Relaxed structures from a DFT study of an adlayer of NiCp on Ni/Si-terminated NiSi(111)

They can include metastable forms and reference structures, such as a clean host or a free molecule. Learned potentials proposed many of the starting structures, and made any amorphous part.

A slab (C30H30Ni62Si64), relaxed in rev-vdW-DF2 with the first 68 atoms held:
186
Lattice="12.7812 0 0 -2.3901 12.0786 0 0 0 27.5" pbc="T T F"
Si 12.391 1.375 6
Si 5.402 4.395 6
Si 11.195 7.415 6
Si 4.207 10.434 6
Ni 7.761 0.351 6.214
Ni 0.773 3.371 6.214
Ni 6.566 6.391 6.214
Ni -0.422 9.41 6.214
Si 2.795 2.331 6.349
Si 8.588 5.351 6.349
Si 1.6 8.37 6.349
Si 7.393 11.39 6.349
Si 8.068 2.721 6.425
Si 1.08 5.741 6.425
Si 6.873 8.76 6.425
Si -0.115 11.78 6.425
Ni 10.09 1.681 6.56
Ni 3.102 4.701 6.56
Ni 8.895 7.721 6.56
Ni 1.907 10.74 6.56
Si 5.46 0.657 6.774
Si 11.253 3.677 6.774
Si 4.265 6.697 6.774
Si 10.058 9.716 6.774
Ni 4.741 2.824 7.511
Ni 10.534 5.844 7.511
Ni 3.546 8.863 7.511
Ni 9.339 11.883 7.511
Ni 1.213 1.257 7.78
Ni 7.007 4.277 7.78
Ni 0.018 7.296 7.78
Ni 5.811 10.316 7.78
Si 7.483 0.404 8.517
Si 0.494 3.424 8.517
Si 6.288 6.443 8.517
Si -0.701 9.463 8.517
Ni 8.646 2.4 8.731
Ni 1.658 5.42 8.731
Ni 7.451 8.439 8.731
Ni 0.463 11.459 8.731
Si 10.668 1.36 8.866
Si 3.16 1.75 8.942
Si 3.68 4.379 8.866
Si 8.953 4.77 8.942
Si 9.473 7.399 8.866
Si 1.965 7.789 8.942
Si 2.485 10.419 8.866
Si 7.758 10.809 8.942
Ni 5.182 0.71 9.077
Ni 10.975 3.73 9.077
Ni 3.987 6.749 9.077
Ni 9.78 9.769 9.077
Si 6.345 2.706 9.291
Si -0.643 5.725 9.291
Si 5.15 8.745 9.291
Si -1.838 11.765 9.291
Ni -0.167 1.853 10.028
Ni 5.627 4.873 10.028
Ni -1.362 7.892 10.028
Ni 4.432 10.912 10.028
Ni 9.087 0.286 10.296
Ni 2.099 3.305 10.296
Ni 7.892 6.325 10.296
Ni 0.903 9.345 10.296
Si 8.368 2.453 11.033
Si 1.38 5.472 11.033
Si 7.173 8.492 11.033
Si 0.185 11.512 11.033
Ni 3.732 1.44 11.217
Ni 9.527 4.448 11.264
Ni 2.52 7.495 11.33
Ni 8.331 10.497 11.282
Si 5.725 0.365 11.375
Si 11.545 3.377 11.416
Si 4.51 6.402 11.395
Si 10.33 9.411 11.415
Si 11.047 0.751 11.453
Si 4.045 3.801 11.468
Si 9.855 6.784 11.465
Si 2.83 9.824 11.521
Ni 6.068 2.717 11.579
Ni -0.933 5.724 11.573
Ni 4.862 8.756 11.614
Ni -2.113 11.784 11.608
Si 1.451 1.724 11.755
Si 7.23 4.74 11.766
Si 0.249 7.76 11.842
Si 6.024 10.781 11.764
Ni 7.646 0.872 12.501
Ni 6.462 6.908 12.498
Ni 0.695 3.926 12.642
Ni -0.523 9.933 12.559
Ni 9.894 2.264 12.758
Ni 8.717 8.307 12.763
Ni 2.948 5.337 12.914
Ni 1.74 11.417 12.851
Si 3.532 1.48 13.54
Ni 11.469 0.407 13.732
Ni 4.658 3.425 13.696
Si 9.23 4.346 13.679
Si 7.985 10.353 13.675
Ni 10.308 6.471 13.761
Si 2.165 7.33 13.789
Ni 3.346 9.355 13.765
Ni 1.034 1.687 13.927
Si 11.795 2.794 13.938
Si -0.398 5.532 13.906
Si 4.931 5.712 13.875
Si 3.711 11.674 13.865
Si 6.764 2.441 13.997
Ni 6.927 4.686 13.978
Ni -0.132 7.796 14.045
Si 5.538 8.467 14.009
Si 10.618 8.831 14.032
Ni 5.698 10.7 13.973
Si -1.66 11.435 13.956
Si 9.22 0.603 14.224
Si 8.055 6.669 14.24
Si 2.394 3.566 14.27
Si 0.983 9.986 14.418
Ni 2.634 0.056 14.985
Ni 10.933 4.397 15.345
Ni 9.608 10.439 15.368
Ni 7.285 0.675 15.522
Ni 6.145 6.729 15.542
Ni 1.713 8.42 15.77
H 0.425 1.31 16.057
C 1.479 1.604 16.121
C 1.846 3.077 16.167
H 0.972 3.738 16.287
H 8.309 4.433 16.433
H 3.63 5.859 16.379
H 6.953 10.35 16.357
H 9.712 2.14 16.496
H -0.789 7.386 16.522
H 2.468 11.613 16.484
H 5.252 2.201 16.566
H 8.533 8.169 16.608
H 4.343 8.422 16.74
C 7.979 10.338 16.714
C 5.764 0.032 16.828
C 10.086 3.116 16.793
C 9.341 4.328 16.758
C 4.584 6.191 16.777
C 5.965 1.452 16.89
C 0.137 7.76 16.95
C 8.809 9.189 16.856
C 2.373 0.91 16.999
C 4.957 7.564 16.99
H 10.798 0.432 17.122
H -0.2 9.978 17.09
C 8.744 11.479 17.12
C 2.882 3.151 17.208
C 11.403 3.426 17.247
H 5.71 4.29 17.183
C 5.664 5.374 17.236
C 10.199 5.386 17.195
H 1.38 5.902 17.216
H 9.925 6.435 17.282
C 1.269 6.976 17.338
C 0.44 9.125 17.281
C 4.553 11.483 17.329
C 7.258 1.688 17.434
H 12.198 2.708 17.43
C 10.066 9.618 17.367
H 4.727 10.413 17.392
H -0.19 12.002 17.425
H 3.357 4.07 17.544
C 11.461 4.823 17.511
C 10.018 11.027 17.543
H 7.699 2.657 17.64
C 6.24 7.578 17.59
H 10.882 8.96 17.637
C 7.864 0.423 17.689
C 3.177 1.897 17.669
C 6.682 6.231 17.724
H -0.472 5.358 17.92
H 6.777 8.461 17.915
C 1.721 9.166 17.897
C 2.209 7.838 17.959
H -1.983 11.654 17.958
H 8.854 0.263 18.105
H 7.638 5.916 18.135
H 2.217 10.051 18.288
H 3.129 7.524 18.436
H 3.894 1.667 18.456

A slab (C30H30Ni62Si64), relaxed in rev-vdW-DF2 with the first 68 atoms held:
186
Lattice="12.7812 0 0 -2.3901 12.0786 0 0 0 27.5" pbc="T T F"
Si 12.391 1.375 6
Si 5.402 4.395 6
Si 11.195 7.415 6
Si 4.207 10.434 6
Ni 7.761 0.351 6.214
Ni 0.773 3.371 6.214
Ni 6.566 6.391 6.214
Ni -0.422 9.41 6.214
Si 2.795 2.331 6.349
Si 8.588 5.351 6.349
Si 1.6 8.37 6.349
Si 7.393 11.39 6.349
Si 8.068 2.721 6.425
Si 1.08 5.741 6.425
Si 6.873 8.76 6.425
Si -0.115 11.78 6.425
Ni 10.09 1.681 6.56
Ni 3.102 4.701 6.56
Ni 8.895 7.721 6.56
Ni 1.907 10.74 6.56
Si 5.46 0.657 6.774
Si 11.253 3.677 6.774
Si 4.265 6.697 6.774
Si 10.058 9.716 6.774
Ni 4.741 2.824 7.511
Ni 10.534 5.844 7.511
Ni 3.546 8.863 7.511
Ni 9.339 11.883 7.511
Ni 1.213 1.257 7.78
Ni 7.007 4.277 7.78
Ni 0.018 7.296 7.78
Ni 5.811 10.316 7.78
Si 7.483 0.404 8.517
Si 0.494 3.424 8.517
Si 6.288 6.443 8.517
Si -0.701 9.463 8.517
Ni 8.646 2.4 8.731
Ni 1.658 5.42 8.731
Ni 7.451 8.439 8.731
Ni 0.463 11.459 8.731
Si 10.668 1.36 8.866
Si 3.16 1.75 8.942
Si 3.68 4.379 8.866
Si 8.953 4.77 8.942
Si 9.473 7.399 8.866
Si 1.965 7.789 8.942
Si 2.485 10.419 8.866
Si 7.758 10.809 8.942
Ni 5.182 0.71 9.077
Ni 10.975 3.73 9.077
Ni 3.987 6.749 9.077
Ni 9.78 9.769 9.077
Si 6.345 2.706 9.291
Si -0.643 5.725 9.291
Si 5.15 8.745 9.291
Si -1.838 11.765 9.291
Ni -0.167 1.853 10.028
Ni 5.627 4.873 10.028
Ni -1.362 7.892 10.028
Ni 4.432 10.912 10.028
Ni 9.087 0.286 10.296
Ni 2.099 3.305 10.296
Ni 7.892 6.325 10.296
Ni 0.903 9.345 10.296
Si 8.368 2.453 11.033
Si 1.38 5.472 11.033
Si 7.173 8.492 11.033
Si 0.185 11.512 11.033
Ni 3.727 1.447 11.225
Ni 9.527 4.448 11.271
Ni 2.519 7.494 11.329
Ni 8.326 10.503 11.3
Si 5.725 0.369 11.369
Si 11.036 0.762 11.446
Si 11.544 3.379 11.412
Si 4.505 6.4 11.388
Si 10.33 9.417 11.423
Si 4.044 3.798 11.466
Si 9.853 6.787 11.468
Si 2.84 9.821 11.504
Ni 6.067 2.718 11.578
Ni -0.934 5.73 11.577
Ni 4.866 8.753 11.608
Ni -2.122 11.797 11.615
Si 1.454 1.728 11.781
Si 7.228 4.737 11.763
Si 0.246 7.768 11.834
Si 6.019 10.784 11.771
Ni 7.645 0.872 12.491
Ni 6.456 6.9 12.48
Ni 0.692 3.931 12.621
Ni -0.535 9.957 12.59
Ni 9.897 2.277 12.769
Ni 8.705 8.3 12.771
Ni 1.769 11.419 12.823
Ni 2.949 5.34 12.898
Si 3.513 1.472 13.558
Ni 11.425 0.409 13.717
Ni 4.636 3.421 13.693
Si 9.209 4.341 13.685
Ni 3.368 9.35 13.747
Si 7.963 10.347 13.694
Ni 10.29 6.461 13.763
Si 2.172 7.322 13.807
Si 11.808 2.818 13.944
Si -0.415 5.507 13.913
Si 4.925 5.712 13.871
Si 3.719 11.703 13.88
Ni 1.003 1.665 13.988
Si 6.731 2.414 14.019
Ni 6.907 4.666 13.972
Ni -0.138 7.768 14.031
Si 5.565 8.452 14.016
Si 10.605 8.811 14.039
Ni 5.687 10.694 13.982
Si -1.759 11.416 13.954
Si 9.19 0.624 14.24
Si 8.018 6.654 14.235
Si 2.355 3.596 14.262
Si 1.081 9.858 14.295
Ni 0.228 11.947 14.821
Ni 10.902 4.405 15.361
Ni 9.573 10.384 15.387
Ni 7.285 0.688 15.568
Ni 6.108 6.704 15.564
Ni 1.723 8.43 15.796
C 0.983 2.026 15.998
C 1.772 3.294 16.187
H -0.066 1.995 16.284
H 8.258 4.23 16.332
H 1.2 4.196 16.445
H 3.608 5.723 16.416
H 6.971 10.473 16.385
C 1.833 0.935 16.466
H -0.787 7.449 16.499
H 8.369 8.172 16.519
H 2.501 11.626 16.513
H 9.909 2.136 16.729
C 9.279 4.281 16.703
H 4.218 8.327 16.712
H 5.307 2.212 16.759
C 4.547 6.109 16.805
C 8.723 9.147 16.838
C 7.987 10.365 16.756
H -1.015 12.076 16.782
C 5.798 0.026 16.879
C 10.152 3.177 16.923
C 6.016 1.437 17.025
C 2.91 2.901 17.021
H 9.592 6.488 17.013
C 4.861 7.499 16.989
C 0.119 7.838 16.953
H -0.244 10.054 17.01
C 9.982 5.476 17.068
C 2.936 1.536 17.171
H 5.775 4.272 17.227
C 0.405 9.216 17.239
H 10.952 0.384 17.344
C 5.668 5.352 17.266
H 4.746 10.36 17.314
C 4.589 11.434 17.318
C 8.818 11.41 17.273
H 3.649 3.597 17.414
C 11.377 3.694 17.447
H 1.337 5.991 17.371
C 1.235 7.071 17.416
C 9.987 9.44 17.419
C 7.324 1.626 17.544
C 11.26 5.101 17.548
C 6.145 7.585 17.584
C 7.918 0.342 17.715
H 3.673 0.98 17.742
C 6.651 6.262 17.733
H 10.755 8.715 17.662
C 10.03 10.827 17.712
H 7.783 2.576 17.794
H -0.553 3.114 17.789
H 6.646 8.498 17.882
C 1.664 9.282 17.9
H -0.771 5.768 17.955
C 2.153 7.961 18.031
H 8.913 0.148 18.102
H 7.622 5.993 18.14
H -1.95 11.339 18.237
H 2.146 10.181 18.276
H 3.064 7.67 18.543

A slab (C30H30Ni62Si64), relaxed in rev-vdW-DF2 with the first 68 atoms held:
186
Lattice="12.7812 0 0 -2.3901 12.0786 0 0 0 27.5" pbc="T T F"
Si 12.391 1.375 6
Si 5.402 4.395 6
Si 11.195 7.415 6
Si 4.207 10.434 6
Ni 7.761 0.351 6.214
Ni 0.773 3.371 6.214
Ni 6.566 6.391 6.214
Ni -0.422 9.41 6.214
Si 2.795 2.331 6.349
Si 8.588 5.351 6.349
Si 1.6 8.37 6.349
Si 7.393 11.39 6.349
Si 8.068 2.721 6.425
Si 1.08 5.741 6.425
Si 6.873 8.76 6.425
Si -0.115 11.78 6.425
Ni 10.09 1.681 6.56
Ni 3.102 4.701 6.56
Ni 8.895 7.721 6.56
Ni 1.907 10.74 6.56
Si 5.46 0.657 6.774
Si 11.253 3.677 6.774
Si 4.265 6.697 6.774
Si 10.058 9.716 6.774
Ni 4.741 2.824 7.511
Ni 10.534 5.844 7.511
Ni 3.546 8.863 7.511
Ni 9.339 11.883 7.511
Ni 1.213 1.257 7.78
Ni 7.007 4.277 7.78
Ni 0.018 7.296 7.78
Ni 5.811 10.316 7.78
Si 7.483 0.404 8.517
Si 0.494 3.424 8.517
Si 6.288 6.443 8.517
Si -0.701 9.463 8.517
Ni 8.646 2.4 8.731
Ni 1.658 5.42 8.731
Ni 7.451 8.439 8.731
Ni 0.463 11.459 8.731
Si 10.668 1.36 8.866
Si 3.16 1.75 8.942
Si 3.68 4.379 8.866
Si 8.953 4.77 8.942
Si 9.473 7.399 8.866
Si 1.965 7.789 8.942
Si 2.485 10.419 8.866
Si 7.758 10.809 8.942
Ni 5.182 0.71 9.077
Ni 10.975 3.73 9.077
Ni 3.987 6.749 9.077
Ni 9.78 9.769 9.077
Si 6.345 2.706 9.291
Si -0.643 5.725 9.291
Si 5.15 8.745 9.291
Si -1.838 11.765 9.291
Ni -0.167 1.853 10.028
Ni 5.627 4.873 10.028
Ni -1.362 7.892 10.028
Ni 4.432 10.912 10.028
Ni 9.087 0.286 10.296
Ni 2.099 3.305 10.296
Ni 7.892 6.325 10.296
Ni 0.903 9.345 10.296
Si 8.368 2.453 11.033
Si 1.38 5.472 11.033
Si 7.173 8.492 11.033
Si 0.185 11.512 11.033
Ni 3.719 1.444 11.24
Ni 2.524 7.484 11.241
Ni 9.53 4.456 11.302
Ni 8.336 10.495 11.298
Si 5.709 0.364 11.378
Si 11.04 0.757 11.433
Si 11.556 3.388 11.427
Si 4.513 6.403 11.378
Si 9.845 6.798 11.431
Si 10.363 9.428 11.425
Si 4.042 3.791 11.48
Si 2.846 9.831 11.479
Ni 6.064 2.721 11.578
Ni -0.927 5.748 11.593
Ni 4.868 8.761 11.579
Ni -2.123 11.787 11.593
Si 1.445 1.733 11.819
Si 7.216 4.741 11.778
Si 0.251 7.772 11.816
Si 6.023 10.78 11.775
Ni 7.643 0.867 12.472
Ni 6.448 6.905 12.468
Ni -0.49 9.97 12.65
Ni 0.704 3.93 12.652
Ni 9.899 2.257 12.763
Ni 8.705 8.298 12.762
Ni 2.989 5.348 12.865
Ni 1.794 11.385 12.864
Si 3.508 1.468 13.578
Si 2.309 7.507 13.58
Ni 11.424 0.398 13.702
Ni 4.626 3.416 13.718
Si 9.147 4.301 13.682
Ni 10.226 6.434 13.698
Ni 3.427 9.455 13.718
Si 7.955 10.343 13.68
Si -0.574 5.392 13.919
Si 4.947 5.733 13.909
Si -1.767 11.433 13.92
Si 3.751 11.772 13.906
Si 11.814 2.764 13.97
Ni 6.891 4.636 13.991
Si 10.62 8.803 13.966
Ni 5.696 10.677 13.985
Ni 1.046 1.698 14.065
Si 6.713 2.371 14.065
Ni -0.153 7.733 14.058
Si 5.52 8.416 14.055
Si 9.164 0.629 14.247
Si 7.964 6.672 14.243
Si 2.375 3.669 14.375
Si 1.175 9.705 14.381
Ni 1.43 5.839 14.771
Ni 0.238 11.878 14.768
Ni 10.785 4.306 15.349
Ni 9.596 10.341 15.349
Ni 7.32 0.634 15.649
Ni 6.117 6.701 15.644
C 1.003 2.072 16.082
C -0.215 8.086 16.074
H 8.345 3.362 16.288
H 7.099 9.571 16.272
C 1.831 0.902 16.386
H -0.037 2.079 16.407
C 1.857 3.271 16.369
C 0.616 6.92 16.39
H -1.258 8.085 16.39
C 0.627 9.289 16.373
H 3.793 5.453 16.496
H 2.569 11.529 16.479
H 10.188 0.044 16.731
C 9.269 3.778 16.677
H 0.135 5.977 16.659
H 8.854 5.97 16.679
C 8.053 9.906 16.668
H -1.04 12.038 16.654
H 1.377 4.163 16.783
H 0.134 10.18 16.774
C 9.538 5.162 16.907
C 4.676 5.926 16.916
H 4.133 8.106 16.911
C 8.422 11.262 16.936
C 3.474 11.953 16.908
H 10.557 1.975 17.017
H 5.413 2.077 17.009
C 10.439 3.054 17.046
H 9.2 8.004 16.96
C 9.163 9.088 17.024
C 3.006 1.381 17.069
C 3.037 2.752 17.056
C 1.778 7.407 17.09
C 1.798 8.779 17.078
C 6.097 1.262 17.205
C 4.848 7.333 17.156
H 4.78 10.152 17.217
H 6.057 4.196 17.313
C 4.625 11.22 17.332
C 5.853 5.261 17.378
H 3.735 0.738 17.547
H 3.821 3.381 17.474
C 11.401 3.995 17.543
C 10.825 5.286 17.483
H 2.571 9.414 17.509
C 9.707 11.273 17.527
H 2.507 6.768 17.574
C 10.185 9.942 17.554
C 7.38 1.364 17.806
H 11.282 6.215 17.811
C 6.117 7.516 17.765
C 7.929 0.058 17.897
H 12.613 0.075 17.897
H -0.4 3.748 17.942
C 6.722 6.241 17.911
H -1.64 9.615 17.955
H 6.539 8.458 18.101
H 7.845 2.273 18.174
H 6.499 11.883 18.335
H 7.687 6.051 18.37

A slab (C35H35Ni63Si64), relaxed in rev-vdW-DF2 with the first 68 atoms held:
197
Lattice="12.7812 0 0 -2.3901 12.0786 0 0 0 27.5" pbc="T T F"
Si 12.391 1.375 6
Si 5.402 4.395 6
Si 11.195 7.415 6
Si 4.207 10.434 6
Ni 7.761 0.351 6.214
Ni 0.773 3.371 6.214
Ni 6.566 6.391 6.214
Ni -0.422 9.41 6.214
Si 2.795 2.331 6.349
Si 8.588 5.351 6.349
Si 1.6 8.37 6.349
Si 7.393 11.39 6.349
Si 8.068 2.721 6.425
Si 1.08 5.741 6.425
Si 6.873 8.76 6.425
Si -0.115 11.78 6.425
Ni 10.09 1.681 6.56
Ni 3.102 4.701 6.56
Ni 8.895 7.721 6.56
Ni 1.907 10.74 6.56
Si 5.46 0.657 6.774
Si 11.253 3.677 6.774
Si 4.265 6.697 6.774
Si 10.058 9.716 6.774
Ni 4.741 2.824 7.511
Ni 10.534 5.844 7.511
Ni 3.546 8.863 7.511
Ni 9.339 11.883 7.511
Ni 1.213 1.257 7.78
Ni 7.007 4.277 7.78
Ni 0.018 7.296 7.78
Ni 5.811 10.316 7.78
Si 7.483 0.404 8.517
Si 0.494 3.424 8.517
Si 6.288 6.443 8.517
Si -0.701 9.463 8.517
Ni 8.646 2.4 8.731
Ni 1.658 5.42 8.731
Ni 7.451 8.439 8.731
Ni 0.463 11.459 8.731
Si 10.668 1.36 8.866
Si 3.16 1.75 8.942
Si 3.68 4.379 8.866
Si 8.953 4.77 8.942
Si 9.473 7.399 8.866
Si 1.965 7.789 8.942
Si 2.485 10.419 8.866
Si 7.758 10.809 8.942
Ni 5.182 0.71 9.077
Ni 10.975 3.73 9.077
Ni 3.987 6.749 9.077
Ni 9.78 9.769 9.077
Si 6.345 2.706 9.291
Si -0.643 5.725 9.291
Si 5.15 8.745 9.291
Si -1.838 11.765 9.291
Ni -0.167 1.853 10.028
Ni 5.627 4.873 10.028
Ni -1.362 7.892 10.028
Ni 4.432 10.912 10.028
Ni 9.087 0.286 10.296
Ni 2.099 3.305 10.296
Ni 7.892 6.325 10.296
Ni 0.903 9.345 10.296
Si 8.368 2.453 11.033
Si 1.38 5.472 11.033
Si 7.173 8.492 11.033
Si 0.185 11.512 11.033
Ni 3.72 1.45 11.234
Ni 9.531 4.452 11.272
Ni 2.531 7.469 11.303
Ni 8.33 10.494 11.275
Si 5.709 0.365 11.364
Si 11.046 0.749 11.449
Si 11.549 3.389 11.414
Si 4.066 3.797 11.431
Si 4.574 6.413 11.436
Si 10.335 9.412 11.446
Si 2.86 9.806 11.442
Si 9.848 6.796 11.466
Ni 6.08 2.72 11.569
Ni -0.92 5.747 11.577
Ni 4.887 8.758 11.616
Ni -2.122 11.782 11.597
Si 1.446 1.722 11.796
Si 7.222 4.761 11.784
Si 0.214 7.792 11.789
Si 6.037 10.776 11.766
Ni 7.638 0.863 12.46
Ni 0.711 3.924 12.629
Ni 6.484 6.953 12.641
Ni -0.553 9.987 12.611
Ni 9.896 2.266 12.752
Ni 2.96 5.322 12.804
Ni 8.73 8.329 12.792
Ni 1.77 11.355 12.77
Si 3.516 1.442 13.587
Ni 4.673 3.425 13.647
Ni 11.432 0.472 13.741
Si 9.226 4.33 13.694
Ni 10.344 6.468 13.718
Si 2.106 7.38 13.662
Ni 3.321 9.414 13.672
Si 7.958 10.371 13.697
Si 3.694 11.717 13.85
Si 11.8 2.827 13.944
Si -0.344 5.532 13.893
Ni 1.073 1.722 14.002
Si 6.767 2.44 13.971
Ni 6.921 4.68 13.995
Si 4.872 5.709 14.019
Ni -0.181 7.773 13.979
Ni 5.659 10.689 13.958
Si -1.716 11.524 13.989
Si 5.361 8.441 14.122
Si 10.546 8.832 14.123
Si 9.155 0.621 14.206
Si 2.448 3.603 14.208
Si 8.151 6.641 14.288
Si 1.096 9.692 14.307
Ni 0.335 11.801 14.736
Ni 10.969 4.478 15.316
Ni 3.724 7.21 15.259
Ni 9.504 10.641 15.39
Ni 7.224 0.708 15.522
Ni 6.273 6.778 15.477
Ni -0.797 9.788 15.652
H 0.382 2.088 16.036
C 2.072 3.624 16.116
H 1.416 6.642 16.148
H 1.435 4.518 16.207
H 4.544 0.593 16.312
H 2.644 9.026 16.338
C 1.394 2.326 16.37
H 9.792 0.232 16.598
H 8.417 4.155 16.578
H 7.218 9.622 16.625
C 5.547 0.638 16.734
H 5.948 2.846 16.786
C 9.466 4.34 16.795
H 9.546 6.578 16.775
C 8.208 11.629 16.84
C 10.072 5.637 16.898
C 2.187 6.894 16.879
H 0.395 8.221 16.884
C 8.101 10.203 16.863
C 6.29 1.836 16.989
C 3.255 3.583 16.986
H 3.993 4.374 17.039
C 2.832 8.175 16.994
H 10.348 2.293 17.051
C 10.476 3.371 17.05
H 3.69 10.56 17.075
C 11.442 5.465 17.229
C 9.381 9.698 17.229
C 3.952 11.608 17.161
C 9.517 11.999 17.217
H 12.275 0.934 17.333
C 2.129 1.613 17.294
C 11.696 4.071 17.325
H 4.517 6.19 17.261
H 1.479 10.676 17.263
H -0.604 6.251 17.377
C 5.592 6.28 17.399
H 5.781 8.504 17.394
H 9.652 8.66 17.371
C 6.273 7.545 17.528
C -0.039 9.01 17.496
C 10.26 10.82 17.451
C 7.54 1.457 17.561
H -0.143 3.616 17.61
C 7.557 0.034 17.675
H 1.897 0.625 17.687
C 3.256 2.407 17.69
H 8.315 2.137 17.903
C 0.71 10.206 17.864
H -1.53 10.803 17.88
C 6.366 5.311 18.106
H 5.976 11.51 18.078
H 6.104 4.264 18.24
C 2.291 6.265 18.16
C 7.419 7.318 18.345
C 3.313 8.29 18.331
H 3.995 2.106 18.431
H 1.89 5.289 18.427
C 7.458 5.96 18.7
H 8.112 8.079 18.692
C -0.816 8.665 18.658
H -1.444 7.782 18.769
H 3.843 9.143 18.752
C 2.971 7.125 19.033
C 0.329 10.591 19.144
H 8.22 5.489 19.319
C -0.592 9.617 19.645
H 0.705 11.454 19.694
H 3.224 6.911 20.07
H -1.028 9.617 20.643

A slab (C35H35Ni63Si64), relaxed in rev-vdW-DF2 with the first 68 atoms held:
197
Lattice="12.7812 0 0 -2.3901 12.0786 0 0 0 27.5" pbc="T T F"
Si 12.391 1.375 6
Si 5.402 4.395 6
Si 11.195 7.415 6
Si 4.207 10.434 6
Ni 7.761 0.351 6.214
Ni 0.773 3.371 6.214
Ni 6.566 6.391 6.214
Ni -0.422 9.41 6.214
Si 2.795 2.331 6.349
Si 8.588 5.351 6.349
Si 1.6 8.37 6.349
Si 7.393 11.39 6.349
Si 8.068 2.721 6.425
Si 1.08 5.741 6.425
Si 6.873 8.76 6.425
Si -0.115 11.78 6.425
Ni 10.09 1.681 6.56
Ni 3.102 4.701 6.56
Ni 8.895 7.721 6.56
Ni 1.907 10.74 6.56
Si 5.46 0.657 6.774
Si 11.253 3.677 6.774
Si 4.265 6.697 6.774
Si 10.058 9.716 6.774
Ni 4.741 2.824 7.511
Ni 10.534 5.844 7.511
Ni 3.546 8.863 7.511
Ni 9.339 11.883 7.511
Ni 1.213 1.257 7.78
Ni 7.007 4.277 7.78
Ni 0.018 7.296 7.78
Ni 5.811 10.316 7.78
Si 7.483 0.404 8.517
Si 0.494 3.424 8.517
Si 6.288 6.443 8.517
Si -0.701 9.463 8.517
Ni 8.646 2.4 8.731
Ni 1.658 5.42 8.731
Ni 7.451 8.439 8.731
Ni 0.463 11.459 8.731
Si 10.668 1.36 8.866
Si 3.16 1.75 8.942
Si 3.68 4.379 8.866
Si 8.953 4.77 8.942
Si 9.473 7.399 8.866
Si 1.965 7.789 8.942
Si 2.485 10.419 8.866
Si 7.758 10.809 8.942
Ni 5.182 0.71 9.077
Ni 10.975 3.73 9.077
Ni 3.987 6.749 9.077
Ni 9.78 9.769 9.077
Si 6.345 2.706 9.291
Si -0.643 5.725 9.291
Si 5.15 8.745 9.291
Si -1.838 11.765 9.291
Ni -0.167 1.853 10.028
Ni 5.627 4.873 10.028
Ni -1.362 7.892 10.028
Ni 4.432 10.912 10.028
Ni 9.087 0.286 10.296
Ni 2.099 3.305 10.296
Ni 7.892 6.325 10.296
Ni 0.903 9.345 10.296
Si 8.368 2.453 11.033
Si 1.38 5.472 11.033
Si 7.173 8.492 11.033
Si 0.185 11.512 11.033
Ni 8.327 10.492 11.208
Ni 3.74 1.436 11.266
Ni 9.518 4.47 11.332
Ni 2.517 7.476 11.283
Si 5.749 0.359 11.407
Si 11.061 0.756 11.439
Si 11.524 3.389 11.393
Si 4.516 6.391 11.416
Si 10.339 9.446 11.4
Si 2.866 9.811 11.44
Si 4.063 3.765 11.456
Si 9.827 6.816 11.473
Ni 6.083 2.709 11.58
Ni -0.941 5.75 11.563
Ni 4.872 8.767 11.622
Ni -2.088 11.806 11.632
Si 1.443 1.736 11.801
Si 7.228 4.738 11.774
Si 0.203 7.789 11.764
Si 6.054 10.776 11.792
Ni 6.453 6.897 12.502
Ni 7.689 0.884 12.601
Ni 0.675 3.924 12.569
Ni -0.564 9.991 12.61
Ni 1.725 11.328 12.739
Ni 9.941 2.291 12.779
Ni 2.932 5.284 12.81
Ni 8.722 8.35 12.831
Si 8.117 10.522 13.54
Si 2.12 7.38 13.637
Ni 11.6 0.484 13.696
Si 3.403 1.254 13.689
Ni 4.564 3.379 13.681
Ni 10.288 6.401 13.724
Ni 3.287 9.447 13.719
Si 9.198 4.319 13.801
Si 6.649 2.441 13.928
Si 11.844 2.832 13.947
Si -0.368 5.521 13.875
Si 10.633 8.726 13.909
Si 3.636 11.842 13.942
Ni 1.062 1.683 14.036
Ni 6.896 4.671 13.978
Si 4.899 5.699 13.997
Ni -0.143 7.733 13.957
Si 5.277 8.335 13.996
Ni 5.601 10.705 14.017
Si 9.356 0.573 14.183
Si 2.33 3.526 14.177
Si 1.068 9.706 14.234
Si 8.014 6.685 14.262
Si -1.601 11.547 14.267
Ni 7.253 8.9 14.842
Ni 5.145 1.398 15.311
Ni 3.719 7.179 15.27
Ni 11.008 4.472 15.354
Ni -0.878 9.762 15.474
Ni 6.259 6.735 15.739
C 9.096 0.229 16.116
C 5.66 11.227 16.055
H 1.81 5.363 16.297
C 6.295 9.986 16.417
H 4.648 11.427 16.378
H 2.819 0.273 16.482
H 11.246 1.938 16.465
H 1.397 8.007 16.469
H 8.828 1.176 16.606
H 0.586 3.612 16.645
C 7.918 11.613 16.569
C 3.738 0.803 16.742
H 3.129 2.956 16.705
C 11.203 2.983 16.745
H 7.318 4.545 16.736
C 2.525 6.096 16.662
H 8.656 6.844 16.664
H -0.432 7.541 16.704
C 7.673 10.265 16.72
Ni -1.537 11.807 16.715
H 8.906 12.065 16.662
C 2.302 7.504 16.763
H 9.842 8.32 16.841
H 5.738 9.151 16.832
C 3.909 2.215 16.861
C -0.445 3.862 16.88
C 4.977 0.186 17.048
C 10.048 3.713 17.14
H 4.336 4.879 17.13
C 3.854 5.846 17.079
C -0.745 8.519 17.05
C 10.683 8.95 17.111
H 8.383 9.533 17.074
H 2.762 11.192 17.07
H 9.031 3.336 17.192
C 3.484 8.115 17.25
H 0.61 1.836 17.282
C 5.25 2.468 17.254
C 7.753 6.692 17.257
C 5.918 1.225 17.366
H 5.703 3.44 17.398
C -0.905 5.092 17.402
C 4.465 7.093 17.45
C 10.471 5.014 17.546
C 7.214 5.358 17.455
H 3.616 9.173 17.463
C 0.062 9.592 17.543
H 6.95 1.089 17.676
H -0.275 5.93 17.677
H 1.137 9.579 17.683
C 10.627 10.194 17.852
H 9.832 5.787 17.959
H 5.38 7.213 18.025
C -0.802 10.574 18.148
C 0.631 1.225 18.189
H 9.759 10.558 18.396
C 7.596 7.383 18.523
H 11.208 0.84 18.61
C 6.735 5.274 18.763
H 7.924 8.394 18.752
H 2.733 1.683 18.925
C 12.22 0.966 18.987
H -0.496 11.229 18.962
C 1.709 1.41 19.158
H 6.252 4.415 19.229
C 6.983 6.519 19.417
C 12.586 0.87 20.309
C 1.216 1.162 20.416
H 6.713 6.753 20.446
H 11.922 0.638 21.141
H 1.785 1.195 21.345
